Relaxed surfaces of AlTi2O4 (Fd-3m)

Miller indices refer to the conventional cell with roughly a = 8.3 Å. A slab's termination, or an adsorbate's site, needn't be the most stable one. Unless it was free, the lattice is the bulk crystal's, which may come from another functional.

A (100) slab with H added as an adsorbate (8 Al, 1 H, 32 O and 16 Ti atoms, net moment 1 μB), relaxed in r2SCAN+U with the first 15 atoms held:
57
Lattice="-0.0212 8.356 0 -8.3755 0 0 0 0 23.1399" pbc="T T F"
Al -7.346 3.135 6.048
Ti -8.31 0.049 7.233
O -1.826 0.252 7.237
O -4.157 2.151 7.221
O -6.368 4.132 7.25
O -2.155 4.121 7.221
O -4.485 6.02 7.234
Ti -6.376 6.224 7.235
O -8.338 6.309 7.218
O -6.369 8.319 7.219
O -8.32 2.14 7.254
Ti -2.061 2.166 7.323
Ti -4.251 4.106 7.321
Al -5.227 1.035 8.103
Al -1.084 5.237 8.101
O -4.2 0.036 9.16
O -6.215 2.045 9.201
O -0.104 4.233 9.238
O -2.118 6.241 9.155
Ti -2.174 0.007 9.312
O -0.013 0.052 9.293
Ti -8.338 2.188 9.343
Ti -6.354 4.089 9.347
O -6.299 6.23 9.292
Ti -4.145 6.278 9.31
O -2.111 2.129 9.369
O -4.207 4.156 9.368
Al -7.348 7.324 10.274
Al -3.147 3.155 10.383
Ti -6.353 2.106 11.27
Ti -8.336 4.205 11.343
O -0.028 6.316 11.296
Ti -2.166 6.398 11.305
O -6.307 8.344 11.298
Ti -4.176 8.268 11.312
O -2.021 0.078 11.403
O -4.207 2.072 11.377
O -2.096 4.245 11.365
O -4.29 6.221 11.411
O -0.014 2.109 11.498
O -6.315 4.208 11.492
Al -1.053 1.091 12.529
Al -5.255 5.202 12.538
O -4.134 0.033 13.398
Ti -4.074 2.078 13.402
O -2.164 2.162 13.42
O -4.152 4.115 13.435
Ti -2.149 4.273 13.423
O -0.271 4.405 13.41
O -2.207 6.337 13.381
Ti -8.379 6.412 13.368
Ti -6.36 8.216 13.387
O -0.032 0.026 13.484
O -6.145 2.002 13.481
O -6.32 6.23 13.471
H -6.76 2.632 13.876
Al -3.183 7.343 14.574

A (100) slab with H added as an adsorbate (8 Al, 1 H, 32 O and 16 Ti atoms, net moment 1 μB), relaxed in r2SCAN+U with the first 15 atoms held:
57
Lattice="-0.0212 8.356 0 -8.3755 0 0 0 0 23.1399" pbc="T T F"
Al -7.346 3.135 6.048
Ti -8.31 0.049 7.233
O -1.826 0.252 7.237
O -4.157 2.151 7.221
O -6.368 4.132 7.25
O -2.155 4.121 7.221
O -4.485 6.02 7.234
Ti -6.376 6.224 7.235
O -8.338 6.309 7.218
O -6.369 8.319 7.219
O -8.32 2.14 7.254
Ti -2.061 2.166 7.323
Ti -4.251 4.106 7.321
Al -5.227 1.035 8.103
Al -1.084 5.237 8.101
O -4.193 0.034 9.157
O -6.209 2.05 9.229
O -0.098 4.227 9.227
O -2.116 6.24 9.156
Ti -2.166 0.005 9.311
O -0.012 0.047 9.284
Ti -8.338 2.184 9.343
Ti -6.345 4.091 9.342
O -6.293 6.232 9.284
Ti -4.143 6.278 9.304
O -2.107 2.124 9.361
O -4.203 4.157 9.36
Al -7.35 7.318 10.254
Al -3.154 3.142 10.373
Ti -6.366 2.102 11.323
O -4.211 2.053 11.337
Ti -8.324 4.175 11.323
O -2.098 4.224 11.346
O -0.019 6.294 11.262
Ti -2.165 6.361 11.298
O -6.308 8.341 11.268
Ti -4.167 8.273 11.306
O -2.023 0.049 11.411
O -4.29 6.237 11.41
O -0.013 2.065 11.489
O -6.294 4.209 11.485
Al -1.037 1.056 12.543
Al -5.263 5.213 12.539
Ti -0.047 6.335 13.297
Ti -6.27 8.288 13.309
O -6.013 1.844 13.399
Ti -4.122 2.047 13.376
O -2.164 2.13 13.41
O -4.13 4.124 13.378
Ti -2.173 4.213 13.397
O -0.283 4.424 13.403
O -6.344 6.331 13.398
O -2.151 6.312 13.399
O -8.353 8.291 13.395
O -4.17 8.32 13.424
Al -3.193 7.265 14.519
H -2.262 8.201 15.426

A (100) slab with H added as an adsorbate (8 Al, 1 H, 32 O and 16 Ti atoms, net moment 1 μB), relaxed in r2SCAN+U with the first 15 atoms held:
57
Lattice="-0.0212 8.356 0 -8.3755 0 0 0 0 23.1399" pbc="T T F"
Al -7.346 3.135 6.048
Ti -8.31 0.049 7.233
O -1.826 0.252 7.237
O -4.157 2.151 7.221
O -6.368 4.132 7.25
O -2.155 4.121 7.221
O -4.485 6.02 7.234
Ti -6.376 6.224 7.235
O -8.338 6.309 7.218
O -6.369 8.319 7.219
O -8.32 2.14 7.254
Ti -2.061 2.166 7.323
Ti -4.251 4.106 7.321
Al -5.227 1.035 8.103
Al -1.084 5.237 8.101
O -4.195 0.039 9.159
O -6.211 2.048 9.222
O -2.116 6.242 9.155
Ti -2.168 0.005 9.312
O -0.012 0.045 9.285
Ti -8.341 2.182 9.33
Ti -6.349 4.093 9.331
O -0.109 4.22 9.251
O -6.301 6.231 9.284
Ti -4.14 6.278 9.304
O -2.11 2.129 9.368
O -4.203 4.155 9.37
Al -7.358 7.312 10.258
Al -3.148 3.148 10.392
Ti -6.317 2.091 11.313
O -0.032 6.298 11.282
Ti -2.176 6.373 11.314
O -6.308 8.323 11.277
Ti -4.164 8.309 11.31
O -1.999 0.053 11.406
O -4.189 2.075 11.392
Ti -8.347 4.2 11.361
O -2.099 4.245 11.369
O -4.301 6.253 11.405
O -8.374 2.099 11.466
O -6.346 4.238 11.475
Al -1.005 1.062 12.522
Al -5.297 5.254 12.514
Ti -0.117 6.346 13.335
Ti -6.265 8.262 13.305
O -4.162 0.037 13.403
O -0.243 4.442 13.414
O -6.37 6.357 13.402
O -2.201 6.357 13.397
O -8.322 8.321 13.412
O -6.176 1.967 13.496
O -2.034 2.115 13.472
Ti -4.016 2.182 13.481
O -4.238 4.205 13.457
Ti -2.234 4.182 13.456
H -6.802 2.566 13.921
Al -3.189 7.364 14.579

A (100) slab (8 Al, 32 O and 16 Ti atoms), relaxed in r2SCAN+U with the first 15 atoms held:
56
Lattice="-0.0212 8.356 0 -8.3755 0 0 0 0 23.1399" pbc="T T F"
Al -7.346 3.135 6.048
Ti -8.31 0.049 7.233
O -1.826 0.252 7.237
O -4.157 2.151 7.221
O -6.368 4.132 7.25
O -2.155 4.121 7.221
O -4.485 6.02 7.234
Ti -6.376 6.224 7.235
O -8.338 6.309 7.218
O -6.369 8.319 7.219
O -8.32 2.14 7.254
Ti -2.061 2.166 7.323
Ti -4.251 4.106 7.321
Al -5.227 1.035 8.103
Al -1.084 5.237 8.101
O -4.192 0.033 9.152
O -6.209 2.046 9.235
O -0.101 4.225 9.232
O -2.116 6.241 9.152
Ti -2.167 -0.001 9.309
O -0.014 0.045 9.285
Ti -8.339 2.185 9.345
Ti -6.345 4.089 9.341
O -6.296 6.229 9.285
Ti -4.142 6.272 9.309
O -2.108 2.119 9.365
O -4.2 4.151 9.363
Al -7.353 7.315 10.258
Al -3.156 3.135 10.38
Ti -6.361 2.095 11.332
Ti -8.325 4.177 11.328
O -0.021 6.296 11.273
Ti -2.166 6.362 11.297
O -6.308 8.333 11.274
Ti -4.163 8.263 11.297
O -2.014 0.048 11.406
O -4.206 2.046 11.356
O -2.104 4.223 11.355
O -4.295 6.222 11.406
O -0.009 2.062 11.491
O -6.298 4.205 11.49
Al -1.039 1.058 12.542
Al -5.27 5.211 12.541
Ti -0.07 6.345 13.315
Ti -6.263 8.28 13.317
O -6.014 1.836 13.411
Ti -4.125 2.044 13.407
O -2.163 2.13 13.424
O -4.146 4.141 13.424
Ti -2.183 4.227 13.406
O -0.295 4.433 13.407
O -6.346 6.326 13.416
O -2.185 6.319 13.389
O -8.36 8.3 13.419
O -4.144 8.308 13.386
Al -3.166 7.315 14.591
